Relaxed structures from a DFT study of these cases:
- N on O's site near the interface of amorphous HfO2 on amorphous InGaZn4O7
- N on O's site with added H near the interface of amorphous HfO2 on amorphous InGaZn4O7

They can include metastable forms and reference structures, such as a clean host or a free molecule. Learned potentials proposed many of the starting structures, and made any amorphous part.

A periodic cell (Ga11HHf40In11NO156Zn44, charge +4, net moment 2 μB), relaxed in HSE06:
264
Lattice="11 0 0 0 11 0 0 0 26.5684" pbc="T T T"
O 4.364 8.555 0.204
O 10.949 7.114 0.581
In 1.506 2.475 0.82
O 2.83 6.46 0.846
O 6.788 8.899 0.93
O 9.712 9.514 0.851
Zn 0.207 10.75 1.015
Zn 7.386 7.043 1.06
O 6.24 5.502 1.34
Zn 5.915 1.737 1.368
O 1.132 4.407 1.408
Zn 2.83 8.396 1.457
In 7.964 10.482 1.54
O 5.151 10.923 1.55
O 1.837 9.962 1.752
O 10.916 1.521 1.989
Zn 4.539 6.037 1.976
Zn 10.186 8.045 2.112
Zn 3.354 0.07 2.252
O 7.839 1.332 2.398
O 2.648 1.925 2.53
Zn 5.515 9.101 2.479
O 5.476 3.19 2.556
Zn 1.822 5.619 2.623
O 8.953 3.992 2.658
Zn 6.996 4.303 2.693
Ga 9.36 2.235 2.762
O 8.602 7.079 2.767
O 4.241 7.737 2.943
Zn 1.035 1.703 3.647
O 3.495 5.285 3.6
O 7.074 9.823 3.569
In 3.872 3.138 3.779
O 0.405 6.211 3.897
In 9.268 5.505 4.038
O 10.33 9.031 3.961
O 4.075 10.615 4.112
Zn 8.18 8.421 4.177
Zn 5.942 0.172 4.413
O 10.116 1.794 4.489
O 7.291 4.912 4.64
Ga 3.708 6.974 4.646
O 2.253 8.321 4.705
Ga 0.482 7.849 4.801
Zn 10.309 10.834 4.811
O 5.283 2.053 4.99
O 1.972 3.075 5.046
O 1.341 0.235 5.16
Ga 2.796 10.013 5.194
Zn 1.181 4.898 5.408
Zn 6.58 3.371 5.486
O 8.475 7.262 5.741
O 5.176 7.401 5.692
O 10.235 4.66 5.86
O 2.589 6.062 6.083
Zn 6.607 6.138 6.063
Zn 9.702 2.774 6.168
O 9.043 10.552 6.214
Ga 1.644 1.728 6.283
O 6.161 10.825 6.482
O 0.14 7.658 6.61
Zn 4.957 1.386 6.738
O 7.859 2.416 6.816
O 5.41 4.505 6.816
Zn 5.39 8.981 6.78
Zn 9.261 8.819 6.856
O 3.315 9.488 6.966
Ga 7.785 0.54 7.105
O 3.105 1.213 7.239
In 9.592 6.165 7.28
Zn 2.07 7.6 7.329
O 0.27 2.117 7.44
Zn 3.758 5.269 7.431
O 0.414 10.302 7.85
O 7.659 5.542 7.922
In 6.582 3.799 8.447
Ga 2.996 10.693 8.382
O 5.319 2.129 8.492
O 6.185 8.426 8.463
N 1.107 9.47 8.463
O 9.049 8.024 8.599
Zn 0.629 3.718 8.732
O 3.335 6.96 8.712
O 2.572 4.176 8.797
O 10.73 5.381 8.788
O 8.084 0.272 8.896
Zn 3.356 2.468 9.134
Ga 0.258 1.014 9.222
In 6.94 6.66 9.544
O 2.08 0.88 9.569
Zn 4.485 8.288 9.694
O 4.252 10.319 9.696
O 10.513 2.519 9.907
O 5.388 5.105 9.943
Zn 5.601 1.052 9.994
In 10.299 8.822 9.995
In 7.222 9.611 9.951
Zn 8.331 1.584 10.409
O 7.343 3.289 10.431
In 3.304 5.611 10.353
Ga 10.368 5.888 10.482
O 10.66 10.777 10.481
O 0.44 7.348 10.809
O 8.534 6.195 10.884
O 4.144 2.178 10.964
O 6.155 8.045 10.951
O 6.816 0.281 11.177
H 1.038 10.398 11.335
Zn 5.562 3.649 11.379
O 8.732 9.073 11.395
O 3.67 7.452 11.505
In 3.511 0.096 11.609
Zn 8.461 4.382 11.687
Zn 10.791 2.652 11.834
O 10.54 4.609 11.774
O 2.559 4.701 12.037
Zn 1.889 8.056 11.96
O 1.724 10.055 11.962
Zn 9.495 10.729 12.169
O 9.087 1.65 12.285
Zn 2.792 2.752 12.453
Zn 8.235 7.505 12.538
Ga 5.105 8.035 12.64
O 4.809 9.867 12.672
O 1.055 1.925 13.029
Zn 6.441 10.902 13.078
O 5.156 4.078 13.205
Zn 0.339 5.633 13.254
O 3.758 1.09 13.43
O 6.508 7.048 13.414
O 8.21 4.16 13.569
O 1.412 7.245 13.614
Zn 3.461 5.064 13.766
O 9.561 6.723 13.833
O 10.226 10.041 13.803
Zn 0.988 0.041 13.887
O 6.582 1.702 13.888
Ga 8.309 2.34 13.902
Zn 6.512 5.127 14.016
O 7.254 9.591 14.258
Zn 10.73 8.214 14.352
O 2.949 3.253 14.459
O 4.483 8.186 14.597
Zn 4.061 10.325 14.649
Hf 4.834 2.309 14.743
O 10.898 4.363 14.715
O 2.161 9.81 14.908
Hf 1.126 2.808 15.071
O 9.347 1.556 15.188
Hf 9.25 5.354 15.437
Hf 2.519 7.768 15.377
Hf 8.79 10.342 15.394
O 3.042 5.821 15.481
Hf 6.523 7.884 15.525
O 7.262 5.944 15.641
O 1 0.977 15.699
O 4.766 0.713 16.002
O 5.088 3.845 16.053
O 0.608 7.724 16.074
O 8.497 8.357 16.116
O 8.206 3.803 16.228
O 10.388 9.928 16.501
O 7.577 0.448 16.56
O 1.812 3.425 16.861
O 5.836 9.136 16.947
O 5.346 6.587 17.002
Hf 1.38 10.368 16.961
O 2.883 8.792 17.144
Hf 8.748 2.099 17.227
Hf 3.367 4.735 17.209
O 9.769 6.039 17.236
Hf 6.574 4.718 17.404
Hf 10.163 8.043 17.494
Hf 5.855 0.093 17.677
O 1.998 0.794 18.137
O 10.207 3.501 18.085
Hf 4.466 7.941 18.177
O 10.15 0.992 18.262
O 7.225 2.85 18.307
O 2.993 6.305 18.42
Hf 0.888 2.359 18.549
O 4.867 4.27 18.521
O 0.378 9.416 18.611
O 7.611 5.812 18.78
O 8.771 8.657 18.916
O 4.726 9.894 18.938
O 7.458 0.263 19.02
O 5.09 1.492 19.222
O 2.295 3.848 19.248
Hf 9.479 5.091 19.235
O 0.327 6.92 19.363
Hf 9.326 10.607 19.573
O 5.584 7.445 19.849
Hf 4.154 3.227 20.113
Hf 1.802 5.684 20.174
Hf 7.154 1.959 20.316
Hf 7.63 7.695 20.294
O 8.6 3.611 20.39
Hf 1.035 8.757 20.392
O 0.583 2.003 20.523
O 2.37 10.305 20.538
Hf 4.326 10.954 20.55
O 10.9 4.696 20.74
O 8.936 1.102 20.846
O 2.666 7.555 20.812
O 8.945 6.399 20.934
O 10.835 10.316 21.044
O 5.871 3.398 21.115
O 3.301 1.654 21.161
O 3.552 4.986 21.242
O 8.31 9.496 21.283
O 6.119 0.497 21.443
Hf 9.957 2.707 21.583
Hf 4.665 7.346 21.702
Hf 1.556 0.704 21.813
O 4.67 9.416 21.894
O 10.921 7.949 22.08
O 6.679 7.96 22.175
O 1.362 5.876 22.383
Hf 10.175 5.876 22.48
O 7.828 2.492 22.687
O 5.728 5.863 22.706
Hf 6.532 10.014 22.727
Hf 9.833 9.826 22.83
O 10.819 1.118 22.938
O 1.707 3.219 22.97
Hf 6.515 4.033 22.971
O 1.632 9.689 22.955
O 10.263 3.907 23.192
Hf 2.933 4.635 23.184
O 8.248 5.452 23.439
O 3.56 7.207 23.424
Hf 1.545 7.699 23.417
O 4.6 3.438 23.634
O 8.238 10.822 23.586
O 2.377 0.952 23.741
O 8.826 8.209 23.779
Hf 7.075 7.039 24.101
O 5.692 0.539 24.246
Hf 0.496 2.429 24.471
O 10.982 6.689 24.513
O 6.016 8.847 24.529
Hf 7.729 1.47 24.64
O 10.778 9.635 24.701
Hf 4.041 1.834 24.837
Zn 9.076 4.091 24.873
Hf 1.828 10.402 24.925
O 7.136 3.531 24.969
O 2.499 5.589 24.974
O 9.511 2.036 25.109
O 5.567 6.108 25.325
O 2.141 8.387 25.267
Hf 3.86 7.11 25.514
O 2.357 2.858 25.561
Hf 9.85 8.072 25.608
O 10.91 4.072 25.688
O 3.631 10.966 25.765
O 8.212 6.949 25.891
O 0.834 0.823 26.035
Hf 5.516 10.135 26.065
Zn 5.87 4.356 26.26
Hf 0.975 5.597 26.31
O 7.194 0.404 26.358
O 5.04 2.577 26.384

A periodic cell (Ga11HHf40In11NO156Zn44, charge +3, net moment 1 μB), relaxed in HSE06:
264
Lattice="11 0 0 0 11 0 0 0 26.5684" pbc="T T T"
O 4.371 8.546 0.199
O 10.942 7.105 0.585
In 1.51 2.465 0.828
O 2.837 6.447 0.832
O 9.71 9.512 0.848
O 6.787 8.9 0.937
Zn 0.205 10.745 1.024
Zn 7.39 7.038 1.095
O 6.23 5.486 1.335
Zn 5.906 1.735 1.4
O 1.145 4.401 1.412
Zn 2.851 8.38 1.481
In 7.965 10.48 1.559
O 5.159 10.917 1.554
O 1.853 9.958 1.706
O 10.911 1.527 1.989
Zn 4.524 6.003 1.985
Zn 10.147 8.023 2.116
Zn 3.355 0.062 2.257
O 7.848 1.359 2.363
O 2.641 1.915 2.538
Zn 5.537 9.085 2.505
O 5.447 3.177 2.586
O 8.949 4.034 2.681
Zn 6.979 4.288 2.701
Zn 1.775 5.593 2.676
Ga 9.357 2.278 2.756
O 8.557 7.117 2.779
O 4.258 7.718 2.935
O 3.474 5.281 3.607
O 7.085 9.834 3.586
Zn 1.026 1.727 3.66
In 3.846 3.128 3.814
O 0.376 6.214 3.916
O 10.334 9.041 3.933
In 9.182 5.55 4.113
O 4.06 10.581 4.104
Zn 8.224 8.479 4.297
Zn 5.91 0.138 4.445
O 10.103 1.826 4.481
O 7.205 4.837 4.634
Ga 3.695 6.966 4.648
O 2.251 8.315 4.636
Zn 10.291 10.864 4.735
Ga 0.482 7.86 4.781
O 5.212 2.004 5.033
O 1.322 0.225 5.146
O 1.967 3.069 5.064
Ga 2.782 9.995 5.203
Zn 6.519 3.316 5.502
Zn 1.136 4.901 5.466
O 8.481 7.087 5.634
O 5.167 7.371 5.69
O 10.211 4.7 5.908
O 2.562 6.077 6.104
Zn 6.591 6.098 6.057
O 8.983 10.506 6.088
Zn 9.686 2.817 6.18
Ga 1.615 1.704 6.3
O 6.136 10.792 6.499
O 0.178 7.77 6.611
Zn 4.882 1.306 6.782
O 7.834 2.394 6.808
O 5.377 4.479 6.848
Zn 5.369 8.939 6.807
O 3.306 9.426 6.943
Ga 7.782 0.507 7.056
Zn 9.82 9.196 7.128
O 3.032 1.115 7.278
In 9.53 6.309 7.297
Zn 2.118 7.664 7.344
O 0.248 2.189 7.407
Zn 3.726 5.263 7.453
O 7.625 5.551 7.96
O 0.322 10.409 7.979
In 6.581 3.751 8.436
Ga 2.837 10.605 8.45
O 5.295 2.088 8.51
O 6.197 8.373 8.472
O 9.151 8.166 8.622
N 1.179 9.549 8.63
Zn 0.563 3.722 8.698
O 3.351 6.962 8.74
O 8.187 0.229 8.823
O 2.536 4.173 8.829
O 10.681 5.411 8.762
Ga 0.257 0.966 9.247
Zn 3.343 2.461 9.173
In 6.837 6.573 9.604
O 2.073 0.977 9.677
Zn 4.515 8.315 9.716
O 4.198 10.307 9.699
Zn 5.584 0.908 9.943
O 10.429 2.465 9.874
In 7.421 9.504 9.854
O 5.34 5.049 9.981
In 10.52 8.8 10.042
Zn 8.357 1.55 10.354
O 7.343 3.251 10.418
In 3.263 5.606 10.37
Ga 10.34 5.854 10.477
O 10.717 10.78 10.611
O 8.508 6.15 10.882
O 0.496 7.226 10.898
O 4.174 2.154 11.001
O 6.202 8.058 10.964
O 6.881 0.184 11.083
Zn 5.572 3.576 11.384
O 8.841 8.997 11.386
H 1.014 10.392 11.41
O 3.704 7.434 11.524
In 3.476 0.11 11.607
Zn 8.464 4.324 11.675
O 10.528 4.55 11.75
Zn 10.779 2.583 11.8
Zn 1.939 8.033 12.014
O 1.728 10.022 12.011
O 2.514 4.717 12.079
Zn 9.483 10.686 12.184
O 9.066 1.615 12.284
Zn 2.785 2.756 12.446
Zn 8.261 7.471 12.515
Ga 5.141 8.047 12.631
O 4.806 9.876 12.66
O 1.054 1.915 13.024
Zn 6.472 10.875 12.992
O 5.159 4.066 13.21
Zn 0.401 5.579 13.197
O 6.527 7.043 13.416
O 3.731 1.072 13.456
O 8.212 4.134 13.569
O 1.431 7.214 13.655
O 6.569 1.671 13.846
Zn 3.477 5.056 13.784
O 9.58 6.691 13.826
O 10.238 10.018 13.829
Zn 1.004 0.017 13.884
Ga 8.299 2.31 13.884
Zn 6.523 5.12 13.998
O 7.251 9.591 14.243
Zn 10.739 8.179 14.344
O 2.954 3.245 14.46
O 4.497 8.181 14.596
Zn 4.082 10.324 14.634
Hf 4.837 2.29 14.732
O 10.922 4.348 14.7
O 2.186 9.803 14.928
Hf 1.132 2.785 15.06
O 9.337 1.544 15.184
Hf 9.264 5.327 15.411
Hf 2.545 7.762 15.392
Hf 8.786 10.337 15.383
O 3.058 5.812 15.503
Hf 6.531 7.87 15.518
O 7.274 5.928 15.631
O 0.988 0.955 15.696
O 4.78 0.708 16.009
O 5.091 3.825 16.059
O 0.627 7.792 16.095
O 8.497 8.349 16.106
O 8.212 3.79 16.233
O 10.351 9.949 16.543
O 7.575 0.446 16.558
O 1.821 3.394 16.859
O 5.845 9.126 16.945
O 5.371 6.58 17.004
Hf 1.366 10.338 16.95
Hf 8.752 2.086 17.227
Hf 3.375 4.703 17.213
O 9.791 6.033 17.205
O 2.898 8.773 17.167
Hf 6.587 4.707 17.397
Hf 10.146 8.039 17.483
Hf 5.864 0.08 17.675
O 1.993 0.761 18.13
O 10.225 3.497 18.077
Hf 4.484 7.927 18.182
O 10.156 0.997 18.28
O 7.234 2.837 18.31
O 3.008 6.28 18.422
Hf 0.897 2.336 18.545
O 4.883 4.259 18.527
O 0.37 9.397 18.622
O 7.638 5.797 18.77
O 8.768 8.644 18.919
O 4.748 9.876 18.948
O 7.473 0.254 19.019
O 5.096 1.478 19.223
O 2.311 3.827 19.243
Hf 9.505 5.082 19.225
O 0.331 6.891 19.368
Hf 9.339 10.593 19.574
O 5.6 7.425 19.856
Hf 4.169 3.213 20.116
Hf 1.818 5.668 20.17
Hf 7.171 1.949 20.317
Hf 7.642 7.681 20.304
O 8.621 3.597 20.382
Hf 1.045 8.741 20.393
O 0.601 1.988 20.525
O 2.382 10.288 20.542
Hf 4.339 10.94 20.553
O 10.915 4.676 20.742
O 2.682 7.541 20.8
O 8.951 1.088 20.851
O 8.957 6.382 20.938
O 10.85 10.303 21.049
O 5.884 3.385 21.118
O 3.313 1.639 21.166
O 3.561 4.968 21.243
O 8.326 9.482 21.286
O 6.133 0.485 21.442
Hf 9.973 2.697 21.582
Hf 4.675 7.339 21.708
Hf 1.568 0.688 21.819
O 4.68 9.407 21.9
O 10.932 7.939 22.083
O 6.689 7.953 22.181
O 1.372 5.868 22.382
Hf 10.188 5.862 22.482
O 7.841 2.487 22.683
O 5.74 5.852 22.698
Hf 6.544 10.007 22.735
Hf 9.846 9.818 22.835
O 10.832 1.109 22.941
O 1.72 3.211 22.977
Hf 6.527 4.024 22.975
O 1.645 9.677 22.966
O 10.274 3.898 23.191
Hf 2.944 4.628 23.187
O 8.26 5.446 23.448
O 3.566 7.194 23.425
Hf 1.549 7.686 23.428
O 4.611 3.431 23.639
O 8.251 10.82 23.581
O 2.383 0.942 23.75
O 8.831 8.207 23.786
Hf 7.083 7.033 24.111
O 5.705 0.534 24.242
Hf 0.512 2.417 24.478
O 10.982 6.682 24.516
O 6.032 8.844 24.531
Hf 7.738 1.458 24.65
O 10.788 9.624 24.705
Hf 4.055 1.824 24.845
Zn 9.093 4.079 24.874
Hf 1.84 10.391 24.94
O 7.15 3.521 24.97
O 2.494 5.581 24.968
O 9.523 2.03 25.108
O 5.569 6.094 25.316
O 2.147 8.374 25.272
Hf 3.863 7.096 25.526
O 2.373 2.845 25.573
Hf 9.849 8.068 25.619
O 10.928 4.062 25.691
O 3.646 10.959 25.765
O 8.205 6.954 25.905
O 0.839 0.816 26.036
Hf 5.531 10.122 26.079
O 7.218 0.375 26.347
Zn 5.885 4.347 26.263
Hf 0.985 5.596 26.324
O 5.065 2.561 26.387

A periodic cell (Ga11HHf40In11NO156Zn44, charge +2), relaxed in HSE06:
264
Lattice="11 0 0 0 11 0 0 0 26.5684" pbc="T T T"
O 4.367 8.55 0.187
O 10.934 7.111 0.584
In 1.497 2.477 0.825
O 2.84 6.448 0.814
O 9.697 9.515 0.844
O 6.763 8.905 0.954
Zn 0.184 10.758 1.018
Zn 7.373 7.047 1.109
O 6.206 5.494 1.338
Zn 5.886 1.754 1.424
O 1.143 4.414 1.412
Zn 2.853 8.383 1.487
O 5.155 10.934 1.531
O 1.856 9.973 1.641
In 7.951 10.482 1.57
O 10.892 1.544 1.973
Zn 4.505 6.01 2.016
Zn 10.133 8.024 2.122
Zn 3.342 0.082 2.229
O 7.826 1.383 2.33
O 2.623 1.929 2.533
Zn 5.513 9.108 2.534
O 5.403 3.194 2.598
Ga 9.337 2.297 2.744
O 8.921 4.054 2.67
Zn 6.948 4.292 2.71
Zn 1.742 5.583 2.71
O 8.534 7.136 2.782
O 4.226 7.734 2.939
O 3.444 5.307 3.631
O 7.077 9.86 3.586
Zn 1.006 1.761 3.662
In 3.812 3.146 3.841
O 0.343 6.248 3.893
O 10.317 9.072 3.909
O 4.063 10.576 4.05
In 9.139 5.568 4.12
Zn 8.219 8.514 4.331
Zn 5.892 0.155 4.461
O 10.08 1.843 4.459
O 7.163 4.822 4.631
O 2.22 8.361 4.626
Ga 3.638 7 4.685
Zn 10.297 10.885 4.738
Ga 0.459 7.885 4.772
O 1.338 0.267 5.126
O 5.162 2.006 5.06
O 1.951 3.106 5.058
Ga 2.794 10.028 5.191
Zn 6.474 3.317 5.526
Zn 1.104 4.946 5.511
O 8.391 7.078 5.625
O 5.137 7.383 5.687
O 10.174 4.739 5.887
Zn 6.554 6.104 6.049
O 2.496 6.154 6.145
O 8.982 10.501 6.072
Zn 9.675 2.848 6.169
Ga 1.611 1.731 6.309
O 6.148 10.81 6.488
O 0.065 7.761 6.56
Zn 4.843 1.268 6.809
O 7.821 2.407 6.795
Zn 5.365 8.948 6.815
O 5.338 4.501 6.867
O 3.4 9.542 6.9
Ga 7.793 0.52 7.038
Zn 9.913 9.293 7.182
O 0.222 2.256 7.345
In 9.49 6.361 7.294
O 2.994 1.173 7.352
Zn 3.699 5.346 7.465
Zn 1.986 7.801 7.503
O 7.607 5.548 7.973
O 0.399 10.424 7.978
In 6.562 3.748 8.438
O 5.308 2.071 8.522
O 6.221 8.359 8.462
Ga 2.795 10.559 8.471
O 9.184 8.216 8.649
Zn 0.526 3.698 8.7
O 10.641 5.402 8.747
N 1.276 9.374 8.671
O 8.213 0.225 8.797
O 3.369 6.963 8.758
O 2.507 4.175 8.877
Zn 3.325 2.448 9.167
Ga 0.278 0.846 9.287
In 6.811 6.551 9.62
Zn 4.537 8.325 9.706
O 4.218 10.305 9.693
O 2.093 0.942 9.751
O 10.436 2.378 9.846
In 7.519 9.457 9.813
Zn 5.608 0.843 9.913
O 5.325 5.033 10.009
In 10.662 8.796 10.031
Zn 8.385 1.534 10.326
O 7.351 3.23 10.415
In 3.242 5.602 10.386
Ga 10.319 5.843 10.467
O 10.735 10.767 10.709
O 8.49 6.121 10.888
O 0.516 7.156 10.945
O 4.164 2.171 11.01
O 6.215 8.063 10.958
O 6.922 0.143 11.056
Zn 5.582 3.544 11.378
O 8.897 8.948 11.377
O 3.711 7.416 11.539
H 0.999 10.375 11.465
In 3.452 0.12 11.577
Zn 8.477 4.292 11.668
O 10.527 4.503 11.712
Zn 10.783 2.528 11.771
Zn 1.955 8.034 12.031
O 2.465 4.748 12.141
O 1.73 10.013 12.066
Zn 9.452 10.643 12.197
O 9.064 1.592 12.286
Zn 2.793 2.758 12.444
Zn 8.27 7.455 12.496
Ga 5.152 8.051 12.612
O 4.795 9.876 12.645
O 1.063 1.915 13.025
Zn 6.475 10.862 12.952
Zn 0.579 5.482 13.097
O 5.168 4.064 13.208
O 6.525 7.043 13.412
O 3.743 1.068 13.452
O 8.225 4.122 13.57
O 1.442 7.201 13.67
O 6.573 1.658 13.832
Zn 3.518 5.049 13.817
O 9.55 6.692 13.832
Zn 1.006 0.001 13.877
Ga 8.303 2.294 13.871
O 10.237 10.001 13.851
Zn 6.541 5.122 13.982
O 7.239 9.594 14.241
Zn 10.742 8.141 14.311
O 2.966 3.237 14.464
O 4.5 8.18 14.598
Zn 4.091 10.326 14.609
Hf 4.847 2.277 14.725
O 10.964 4.354 14.661
O 2.206 9.809 14.942
Hf 1.141 2.773 15.052
O 9.34 1.545 15.182
Hf 9.289 5.314 15.362
Hf 2.557 7.766 15.389
Hf 8.78 10.338 15.377
O 3.063 5.812 15.523
Hf 6.534 7.864 15.504
O 7.287 5.924 15.621
O 0.978 0.943 15.692
O 4.786 0.707 16.011
O 5.098 3.819 16.058
O 0.633 7.865 16.095
O 8.486 8.36 16.111
O 8.224 3.791 16.232
O 7.573 0.456 16.555
O 10.315 9.979 16.58
O 1.834 3.376 16.858
O 5.847 9.12 16.942
Hf 1.351 10.316 16.935
O 5.387 6.574 17.004
Hf 8.759 2.088 17.22
Hf 3.386 4.688 17.218
O 9.814 6.036 17.164
O 2.903 8.754 17.178
Hf 6.605 4.709 17.382
Hf 10.125 8.041 17.463
Hf 5.868 0.073 17.669
O 1.985 0.735 18.123
O 10.246 3.503 18.066
Hf 4.494 7.921 18.178
O 10.157 1.011 18.295
O 7.242 2.832 18.307
O 3.019 6.264 18.431
Hf 0.906 2.32 18.538
O 4.9 4.254 18.529
O 0.364 9.378 18.625
O 7.665 5.797 18.758
O 8.769 8.636 18.922
O 7.479 0.246 19.019
O 4.758 9.867 18.951
O 5.1 1.472 19.219
O 2.324 3.814 19.241
Hf 9.534 5.087 19.209
O 0.327 6.861 19.371
Hf 9.345 10.587 19.569
O 5.609 7.415 19.857
Hf 4.182 3.207 20.113
Hf 1.829 5.657 20.167
Hf 7.184 1.948 20.311
Hf 7.65 7.67 20.305
O 8.637 3.594 20.368
Hf 1.048 8.732 20.388
O 0.614 1.981 20.523
O 2.388 10.278 20.546
Hf 4.346 10.935 20.551
O 10.926 4.662 20.742
O 2.687 7.535 20.796
O 8.959 1.083 20.85
O 8.964 6.372 20.941
O 10.857 10.298 21.047
O 5.895 3.38 21.118
O 3.322 1.632 21.166
O 3.569 4.96 21.243
O 8.334 9.476 21.286
O 6.141 0.481 21.436
Hf 9.984 2.696 21.573
Hf 4.681 7.336 21.706
Hf 1.575 0.681 21.82
O 4.688 9.404 21.9
O 10.938 7.936 22.081
O 6.695 7.951 22.18
O 1.378 5.865 22.38
Hf 10.195 5.857 22.482
O 7.851 2.492 22.678
O 5.749 5.849 22.692
Hf 6.555 10.005 22.731
Hf 9.855 9.818 22.835
O 10.838 1.106 22.938
O 1.728 3.208 22.974
Hf 6.535 4.022 22.977
O 1.646 9.676 22.974
O 10.281 3.895 23.188
Hf 2.95 4.626 23.187
O 3.572 7.193 23.423
Hf 1.554 7.682 23.429
O 8.269 5.447 23.455
O 4.618 3.43 23.639
O 8.26 10.827 23.569
O 2.384 0.94 23.753
O 8.833 8.211 23.786
Hf 7.086 7.035 24.113
O 5.712 0.54 24.235
Hf 0.52 2.414 24.475
O 10.98 6.685 24.515
O 6.044 8.848 24.526
Hf 7.742 1.454 24.652
O 10.787 9.629 24.71
Hf 4.061 1.823 24.847
Zn 9.102 4.075 24.873
O 7.155 3.521 24.971
O 2.487 5.583 24.957
Hf 1.842 10.389 24.951
O 9.528 2.034 25.104
O 5.571 6.092 25.308
O 2.145 8.369 25.271
Hf 3.862 7.092 25.531
O 2.382 2.845 25.574
Hf 9.844 8.076 25.624
O 10.941 4.062 25.691
O 3.652 10.96 25.757
O 8.194 6.97 25.913
O 0.835 0.825 26.027
Hf 5.537 10.121 26.082
O 7.243 0.345 26.325
Zn 5.888 4.352 26.267
Hf 0.988 5.608 26.327
O 5.079 2.56 26.385
